Relaxed structures: Nb2PtAl3

Biaxial strain was applied to Nb2PtAl3 in the (001) plane. Positive strain is tensile. Indices refer to the conventional cell of the ordered crystal (Cmmm). The atoms and the rest of the lattice relaxed, so that the only stress is the imposed one.

Nb2PtAl3 (Cmmm), relaxed in BEEF-vdW (VASP):
{"group": "Cmmm", "cell": {"a": 3.629, "b": 12.393, "c": 4.314}, "sites": [["Al", "2a", 0, 0, 0], ["Al", "4j", 0, 0.1628, 0.5], ["Nb", "4i", 0, 0.3323, 0], ["Pt", "2c", 0, 0.5, 0.5]]}

Nb2PtAl3 (Cmmm), relaxed in HISS (our DFT code):
{"group": "Cmmm", "cell": {"a": 3.625, "b": 12.197, "c": 4.265}, "sites": [["Al", "2a", 0, 0, 0], ["Al", "4j", 0, 0.1614, 0.5], ["Nb", "4i", 0, 0.3329, 0], ["Pt", "2c", 0, 0.5, 0.5]]}

Nb2PtAl3 (Cmmm), -1% biaxial strain in the (001) plane, relaxed in r2SCAN (our DFT code):
{"group": "Cmmm", "cell": {"a": 3.599, "b": 12.143, "c": 4.319}, "sites": [["Al", "2a", 0, 0, 0], ["Al", "4j", 0, 0.1616, 0.5], ["Nb", "4i", 0, 0.3328, 0], ["Pt", "2c", 0, 0.5, 0.5]]}

Nb2PtAl3 (Cmmm), -1% biaxial strain in the (001) plane, relaxed in PBEsol (our DFT code):
{"group": "Cmmm", "cell": {"a": 3.564, "b": 12.118, "c": 4.311}, "sites": [["Al", "2a", 0, 0, 0], ["Al", "4j", 0, 0.1617, 0.5], ["Nb", "4i", 0, 0.3324, 0], ["Pt", "2c", 0, 0.5, 0.5]]}

Nb2PtAl3 (Cmmm), -1% biaxial strain in the (001) plane, relaxed in HSE06 (our DFT code):
{"group": "Cmmm", "cell": {"a": 3.568, "b": 12.139, "c": 4.331}, "sites": [["Al", "2a", 0, 0, 0], ["Al", "4j", 0, 0.1619, 0.5], ["Nb", "4i", 0, 0.3323, 0], ["Pt", "2c", 0, 0.5, 0.5]]}

Nb2PtAl3 (Cmmm), +1% biaxial strain in the (001) plane, relaxed in r2SCAN (our DFT code):
{"group": "Cmmm", "cell": {"a": 3.671, "b": 12.388, "c": 4.231}, "sites": [["Al", "2a", 0, 0, 0], ["Al", "4j", 0, 0.1608, 0.5], ["Nb", "4i", 0, 0.3329, 0], ["Pt", "2c", 0, 0.5, 0.5]]}

Nb2PtAl3 (Cmmm), +1% biaxial strain in the (001) plane, relaxed in PBEsol (our DFT code):
{"group": "Cmmm", "cell": {"a": 3.636, "b": 12.363, "c": 4.23}, "sites": [["Al", "2a", 0, 0, 0], ["Al", "4j", 0, 0.1612, 0.5], ["Nb", "4i", 0, 0.3322, 0], ["Pt", "2c", 0, 0.5, 0.5]]}

Nb2PtAl3 (Cmmm), +1% biaxial strain in the (001) plane, relaxed in HSE06 (our DFT code):
{"group": "Cmmm", "cell": {"a": 3.64, "b": 12.384, "c": 4.255}, "sites": [["Al", "2a", 0, 0, 0], ["Al", "4j", 0, 0.1612, 0.5], ["Nb", "4i", 0, 0.3321, 0], ["Pt", "2c", 0, 0.5, 0.5]]}

Nb2PtAl3 (Cmmm), +2% biaxial strain in the (001) plane, relaxed in r2SCAN (our DFT code):
{"group": "Cmmm", "cell": {"a": 3.708, "b": 12.511, "c": 4.173}, "sites": [["Al", "2a", 0, 0, 0], ["Al", "4j", 0, 0.1601, 0.5], ["Nb", "4i", 0, 0.3331, 0], ["Pt", "2c", 0, 0.5, 0.5]]}

Nb2PtAl3 (Cmmm), +2% biaxial strain in the (001) plane, relaxed in PBEsol (our DFT code):
{"group": "Cmmm", "cell": {"a": 3.672, "b": 12.485, "c": 4.18}, "sites": [["Al", "2a", 0, 0, 0], ["Al", "4j", 0, 0.1607, 0.5], ["Nb", "4i", 0, 0.3323, 0], ["Pt", "2c", 0, 0.5, 0.5]]}

Nb2PtAl3 (Cmmm), +2% biaxial strain in the (001) plane, relaxed in BEEF-vdW (VASP):
{"group": "Cmmm", "cell": {"a": 3.702, "b": 12.64, "c": 4.224}, "sites": [["Al", "2a", 0, 0, 0], ["Al", "4j", 0, 0.1623, 0.5], ["Nb", "4i", 0, 0.3322, 0], ["Pt", "2c", 0, 0.5, 0.5]]}

Nb2PtAl3 (Cmmm), +2% biaxial strain in the (001) plane, relaxed in HSE06 (our DFT code):
{"group": "Cmmm", "cell": {"a": 3.676, "b": 12.507, "c": 4.186}, "sites": [["Al", "2a", 0, 0, 0], ["Al", "4j", 0, 0.1599, 0.5], ["Nb", "4i", 0, 0.3328, 0], ["Pt", "2c", 0, 0.5, 0.5]]}

Nb2PtAl3 (Cmmm), +2% biaxial strain in the (001) plane, relaxed in HISS (our DFT code):
{"group": "Cmmm", "cell": {"a": 3.697, "b": 12.443, "c": 4.161}, "sites": [["Al", "2a", 0, 0, 0], ["Al", "4j", 0, 0.1597, 0.5], ["Nb", "4i", 0, 0.3333, 0], ["Pt", "2c", 0, 0.5, 0.5]]}

Nb2PtAl3 (Cmmm), +2% biaxial strain in the (001) plane, other dimensions held, relaxed in r2SCAN (our DFT code):
{"group": "Cmmm", "cell": {"a": 3.708, "b": 12.511, "c": 4.279}, "sites": [["Al", "2a", 0, 0, 0], ["Al", "4j", 0, 0.1604, 0.5], ["Nb", "4i", 0, 0.3326, 0], ["Pt", "2c", 0, 0.5, 0.5]]}

Nb2PtAl3 (Cmmm), +2% biaxial strain in the (001) plane, other dimensions held, relaxed in PBEsol (our DFT code):
{"group": "Cmmm", "cell": {"a": 3.672, "b": 12.485, "c": 4.273}, "sites": [["Al", "2a", 0, 0, 0], ["Al", "4j", 0, 0.1608, 0.5], ["Nb", "4i", 0, 0.332, 0], ["Pt", "2c", 0, 0.5, 0.5]]}

Nb2PtAl3 (Cmmm), +2% biaxial strain in the (001) plane, other dimensions held, relaxed in HSE06 (our DFT code):
{"group": "Cmmm", "cell": {"a": 3.676, "b": 12.507, "c": 4.295}, "sites": [["Al", "2a", 0, 0, 0], ["Al", "4j", 0, 0.1609, 0.5], ["Nb", "4i", 0, 0.3318, 0], ["Pt", "2c", 0, 0.5, 0.5]]}
